Relaxed crystal structures

AlSb (P63mc), relaxed in r2SCAN+rVV10:
{"group": "P6_3mc", "cell": {"a": 4.346, "c": 14.265}, "sites": [["Al", "2a", 0, 0, 0], ["Al", "2b", "1/3", "2/3", 0.2496], ["Sb", "2a", 0, 0, 0.1866], ["Sb", "2b", "1/3", "2/3", 0.4373]]}

GaAl7Sb8 (F-43m), relaxed in r2SCAN+rVV10:
{"group": "F-43m", "cell": {"a": 12.304}, "sites": [["Ga", "4a", 0, 0, 0], ["Al", "4b", 0.5, 0.5, 0.5], ["Al", "24g", -0.0002, 0.25, 0.25], ["Sb", "16e", 0.1247, 0.1247, 0.1247], ["Sb", "16e", 0.625, 0.625, 0.625]]}

AlSb (P63mc), relaxed in r2SCAN+rVV10:
{"group": "P6_3mc", "cell": {"a": 4.349, "c": 21.375}, "sites": [["Al", "2a", 0, 0, 0], ["Al", "2b", "1/3", "2/3", 0.1671], ["Al", "2b", "1/3", "2/3", 0.8334], ["Sb", "2a", 0, 0, 0.1253], ["Sb", "2b", "1/3", "2/3", 0.2917], ["Sb", "2b", "1/3", "2/3", 0.958]]}

GaAl3Sb4 (I-42m), relaxed in r2SCAN+rVV10:
{"group": "I-42m", "cell": {"a": 6.154, "c": 12.258}, "sites": [["Ga", "2a", 0, 0, 0], ["Al", "2b", 0, 0, 0.5], ["Al", "4d", 0, 0.5, 0.25], ["Sb", "8i", 0.2489, 0.2489, 0.1247]]}
